Relaxed surfaces of BeNi3O4 (R3m)

Miller indices refer to the conventional cell with roughly a = 2.9 Å, c = 28.3 Å. A slab's termination, or an adsorbate's site, needn't be the most stable one. Unless it was free, the lattice is the bulk crystal's, which may come from another functional.

A (10-17) slab (10 Be, 30 Ni and 40 O atoms), relaxed in r2SCAN with the first 20 atoms held:
80
Lattice="2.9 0 0 0 22.4713 0 0 0 23.3307" pbc="T T F"
O 0 7.779 9.912
O 1.45 19.015 9.912
Be 1.45 10.364 11.276
Be 0 21.6 11.276
O 1.45 0.169 11.621
Ni 0 1.836 11.583
O 0 11.405 11.621
Ni 1.45 13.072 11.583
O 1.45 3.219 11.719
Ni 0 4.803 11.732
O 0 14.454 11.719
Ni 1.45 16.038 11.732
O 1.45 6.184 11.869
Ni 0 7.777 11.876
O 0 17.42 11.869
Ni 1.45 19.012 11.876
O 1.45 9.089 12.055
O 0 20.325 12.055
Be 1.45 0.439 13.418
Be 0 11.674 13.418
Ni 1.45 10.544 7.244
Ni 0 21.78 7.245
O 1.45 0.658 7.405
O 0 11.894 7.405
Ni 0 2.158 7.464
O 1.45 3.567 7.544
Be 1.45 7.941 7.482
O 0 8.838 7.547
Ni 1.45 13.394 7.464
O 0 14.803 7.544
Be 0 19.177 7.482
O 1.45 20.073 7.547
Ni 0 5.083 7.608
O 1.45 6.441 7.581
Ni 1.45 16.319 7.608
O 0 17.677 7.581
Be 0 9.148 9.251
Be 1.45 20.384 9.251
Ni 1.45 0.528 9.439
Ni 0 11.764 9.439
O 0 1.942 9.518
O 1.45 13.177 9.518
Ni 1.45 3.476 9.599
O 1.45 10.109 9.596
Ni 0 14.712 9.599
O 0 21.344 9.596
O 0 4.906 9.665
Ni 1.45 6.454 9.731
O 1.45 16.142 9.665
Ni 0 17.69 9.731
O 0 1.422 13.536
O 1.45 12.658 13.536
Ni 1.45 3.049 13.792
Ni 0 14.285 13.792
O 0 4.5 13.861
Ni 1.45 6.101 13.908
O 1.45 15.736 13.861
Ni 0 17.337 13.908
O 0 7.522 13.986
Ni 1.45 9.103 14.042
O 1.45 18.758 13.986
Ni 0 20.338 14.042
O 0 10.397 14.232
O 1.45 21.633 14.232
O 1.45 2.837 15.864
Ni 0 4.611 15.872
O 0 14.073 15.864
Ni 1.45 15.846 15.872
O 1.45 5.968 15.971
Ni 0 7.553 16.015
O 0 17.204 15.971
Ni 1.45 18.788 16.015
Be 0 1.974 16.069
O 1.45 8.935 16.07
Be 1.45 13.21 16.069
O 0 20.171 16.07
Ni 0 10.555 16.189
Ni 1.45 21.791 16.189
O 0 0.532 16.496
O 1.45 11.767 16.496

A (11-20) slab (16 Be, 48 Ni and 64 O atoms), relaxed in r2SCAN with the first 64 atoms held:
128
Lattice="5.023 0 0 -1.6743 19.1727 0 0 0 24.13" pbc="T T F"
Be 0 1.401 9.89
O 1.674 2.108 9.89
Ni 3.349 3.551 9.89
O 0 4.659 9.89
Ni 1.674 6.004 9.89
O 3.349 7.111 9.89
Ni 0 8.466 9.89
O 1.674 9.492 9.89
Be 1.674 10.987 9.89
O 3.349 11.695 9.89
Ni 0 13.137 9.89
O 1.674 14.245 9.89
Ni 3.349 15.59 9.89
O 0 16.697 9.89
Ni 1.674 18.052 9.89
O 3.349 19.079 9.89
Be 2.511 1.401 11.34
O 4.186 2.108 11.34
Ni 0.837 3.551 11.34
O 2.511 4.659 11.34
Ni 4.186 6.004 11.34
O 0.837 7.111 11.34
Ni 2.511 8.466 11.34
O 4.186 9.492 11.34
Be -0.837 10.987 11.34
O 0.837 11.695 11.34
Ni 2.511 13.137 11.34
O -0.837 14.245 11.34
Ni 0.837 15.59 11.34
O 2.511 16.697 11.34
Ni -0.837 18.052 11.34
O 0.837 19.079 11.34
Be 0 1.401 12.79
O 1.674 2.108 12.79
Ni 3.349 3.551 12.79
O 0 4.659 12.79
Ni 1.674 6.004 12.79
O 3.349 7.111 12.79
Ni 0 8.466 12.79
O 1.674 9.492 12.79
Be 1.674 10.987 12.79
O 3.349 11.695 12.79
Ni 0 13.137 12.79
O 1.674 14.245 12.79
Ni 3.349 15.59 12.79
O 0 16.697 12.79
Ni 1.674 18.052 12.79
O 3.349 19.079 12.79
Be 2.511 1.401 14.24
O 4.186 2.108 14.24
Ni 0.837 3.551 14.24
O 2.511 4.659 14.24
Ni 4.186 6.004 14.24
O 0.837 7.111 14.24
Ni 2.511 8.466 14.24
O 4.186 9.492 14.24
Be -0.837 10.987 14.24
O 0.837 11.695 14.24
Ni 2.511 13.137 14.24
O -0.837 14.245 14.24
Ni 0.837 15.59 14.24
O 2.511 16.697 14.24
Ni -0.837 18.052 14.24
O 0.837 19.079 14.24
O 1.698 9.487 6.832
O -1.651 19.073 6.832
O 0.06 4.654 7.042
Ni 1.74 5.951 7.033
O 3.345 7.101 7.038
Ni 0.084 8.423 7.006
O 1.734 14.24 7.042
Ni 3.414 15.537 7.033
O -0.004 16.687 7.038
Ni 1.758 18.01 7.006
Be 1.217 0.757 7.099
Ni 3.554 3.449 7.096
Be 2.891 10.343 7.099
Ni 0.205 13.035 7.095
O 1.924 2.178 7.196
O 3.598 11.765 7.195
O 4.069 9.574 8.175
O 0.72 19.16 8.176
Ni 0.885 3.474 8.374
O 2.536 4.665 8.362
Ni 4.212 5.933 8.357
O 0.825 7.134 8.367
Ni 2.488 8.357 8.381
Ni 2.559 13.061 8.374
O -0.813 14.251 8.362
Ni 0.863 15.52 8.357
O 2.499 16.72 8.367
Ni -0.861 17.944 8.381
Be 2.682 1.508 8.489
Be -0.667 11.094 8.489
O 4.143 2.191 8.684
O 0.794 11.777 8.684
O 1.631 2.191 15.446
O 3.306 11.777 15.446
Be 0.17 1.508 15.641
Be 1.845 11.094 15.641
Ni -0.024 8.357 15.749
Ni 1.651 17.944 15.749
Ni 3.397 3.474 15.756
O 0.024 4.665 15.768
Ni 1.701 5.933 15.773
O 3.336 7.134 15.763
Ni 0.048 13.061 15.756
O 1.698 14.251 15.768
Ni 3.375 15.52 15.773
O -0.012 16.72 15.763
O 1.558 9.574 15.955
O 3.232 19.16 15.954
O 4.435 2.178 16.935
O 1.086 11.765 16.935
Be 3.728 0.757 17.031
Ni 1.042 3.449 17.034
Be 0.38 10.343 17.031
Ni 2.716 13.035 17.035
O 2.572 4.654 17.088
Ni 4.251 5.951 17.097
O 0.833 7.101 17.092
Ni 2.595 8.423 17.124
O -0.777 14.24 17.089
Ni 0.902 15.537 17.098
O 2.508 16.687 17.092
Ni -0.754 18.01 17.124
O -0.814 9.487 17.298
O 0.861 19.073 17.298

A (1 0 -1 10) slab (12 Be, 36 Ni and 48 O atoms), relaxed in r2SCAN with the first 40 atoms held:
96
Lattice="2.9 0 0 0 25.4545 0 0 0 25.177" pbc="T T F"
O 1.45 12.258 10.522
O 1.45 24.985 10.522
Ni 0 10.872 10.62
Ni 0 23.6 10.62
Be 0 8.152 10.773
Be 0 20.879 10.773
O 1.45 9.235 10.938
O 1.45 21.963 10.938
Ni 1.45 5.702 11.801
O 0 7.026 11.756
Ni 1.45 18.429 11.801
O 0 19.753 11.756
O 0 4.131 12.062
O 0 16.858 12.062
Ni 1.45 2.746 12.16
Ni 1.45 15.473 12.16
O 0 1.183 12.413
O 0 13.91 12.413
Ni 1.45 12.524 12.512
Ni 1.45 25.252 12.512
Be 1.45 9.803 12.665
Be 1.45 22.531 12.665
O 0 10.887 12.83
O 0 23.615 12.83
O 1.45 8.678 13.648
O 1.45 21.405 13.648
Ni 0 7.354 13.693
Ni 0 20.081 13.693
O 1.45 5.783 13.953
O 1.45 18.51 13.953
Ni 0 4.398 14.051
Ni 0 17.125 14.051
O 1.45 2.835 14.305
O 1.45 15.562 14.305
Ni 0 1.449 14.404
Ni 0 14.176 14.404
Be 0 11.455 14.557
Be 0 24.183 14.557
O 1.45 12.539 14.722
O 1.45 25.267 14.722
Be 0 5.119 7.412
O 1.45 5.855 7.419
Be 0 17.846 7.412
O 1.45 18.582 7.419
O 0 3.606 7.838
O 0 16.334 7.839
Ni 1.45 2.317 8.051
Ni 1.45 15.044 8.051
O 0 0.757 8.268
O 0 13.484 8.268
Ni 1.45 12.106 8.425
Ni 1.45 24.834 8.425
O 0 10.592 8.623
O 0 23.32 8.623
Be 1.45 6.55 8.844
Ni 1.45 9.183 8.789
Be 1.45 19.277 8.844
Ni 1.45 21.91 8.789
O 0 7.717 9.155
O 0 20.445 9.155
Ni 0 4.063 9.873
O 1.45 5.395 9.899
Ni 0 16.791 9.873
O 1.45 18.122 9.899
O 1.45 2.482 10.126
O 1.45 15.209 10.126
Ni 0 1.084 10.273
Ni 0 13.812 10.273
Ni 1.45 9.041 15.602
O 0 10.345 15.563
Ni 1.45 21.768 15.602
O 0 23.072 15.563
O 0 7.482 15.828
O 0 20.209 15.828
Ni 1.45 6.097 15.949
Ni 1.45 18.825 15.949
O 0 4.443 16.231
O 0 17.171 16.231
O 0 1.436 16.435
Ni 1.45 3.054 16.366
O 0 14.163 16.435
Ni 1.45 15.782 16.366
Be 1.45 0.483 16.546
Be 1.45 13.21 16.546
Ni 0 10.81 17.472
O 1.45 12.021 17.515
Ni 0 23.538 17.472
O 1.45 24.748 17.515
O 1.45 9.26 17.671
O 1.45 21.987 17.671
Ni 0 7.899 17.825
Ni 0 20.626 17.825
Ni 0 5.104 18.033
Ni 0 17.831 18.033
O 1.45 6.393 18.057
O 1.45 19.12 18.057

A (10-14) slab (10 Be, 30 Ni and 40 O atoms), relaxed in r2SCAN with the first 30 atoms held:
80
Lattice="2.9 0 0 0 20.3088 0 0 0 25.7709" pbc="T T F"
O 0 8.922 10.873
O 0 19.076 10.873
Ni 1.45 0.323 11.216
Be 0 2.979 11.175
Ni 1.45 10.477 11.216
Be 0 13.133 11.175
O 0 1.568 11.668
O 1.45 3.923 11.732
O 0 11.722 11.668
O 1.45 14.077 11.732
Ni 0 5.561 12.047
Ni 0 15.715 12.047
O 1.45 6.883 12.472
O 1.45 17.037 12.472
Ni 0 8.429 12.818
Ni 0 18.583 12.818
O 1.45 9.75 13.244
O 1.45 19.904 13.244
Be 1.45 3.807 13.546
Be 1.45 13.961 13.546
Ni 0 1.151 13.587
Ni 0 11.305 13.587
O 1.45 2.396 14.039
O 1.45 12.55 14.039
O 0 4.751 14.103
O 0 14.906 14.103
Ni 1.45 6.389 14.418
Ni 1.45 16.543 14.418
O 0 7.711 14.843
O 0 17.866 14.843
O 1.45 2.656 7.302
O 1.45 12.811 7.302
Ni 0 3.865 7.397
Ni 0 14.02 7.397
O 1.45 5.311 7.749
O 1.45 15.465 7.749
Ni 0 6.712 8.09
Ni 0 16.867 8.09
O 1.45 8.077 8.477
O 1.45 18.232 8.477
Be 1.45 2.135 8.763
Ni 0 9.54 8.849
Be 1.45 12.29 8.763
Ni 0 19.695 8.849
O 1.45 0.659 9.219
O 1.45 10.813 9.219
O 0 3.135 9.541
O 0 13.289 9.541
Ni 1.45 4.704 9.661
Ni 1.45 14.858 9.661
O 0 6.08 10.113
O 0 16.235 10.113
Ni 1.45 7.579 10.427
Ni 1.45 17.734 10.427
Ni 1.45 9.221 15.209
Ni 1.45 19.376 15.209
O 0 0.455 15.635
O 0 10.609 15.635
Be 0 4.759 15.736
Be 0 14.913 15.736
Ni 1.45 1.872 16.002
Ni 1.45 12.027 16.002
O 1.45 5.506 16.336
O 1.45 15.66 16.336
O 0 3.439 16.589
O 0 13.594 16.589
Ni 0 7.264 16.873
Ni 0 17.418 16.873
O 1.45 8.57 17.191
O 1.45 18.724 17.191
Be 1.45 4.128 17.366
Be 1.45 14.282 17.366
Ni 0 10.013 17.6
Ni 0 20.168 17.6
O 1.45 1.188 17.972
O 1.45 11.343 17.972
Ni 0 2.553 18.617
Ni 0 12.708 18.617
O 1.45 3.813 18.823
O 1.45 13.968 18.823
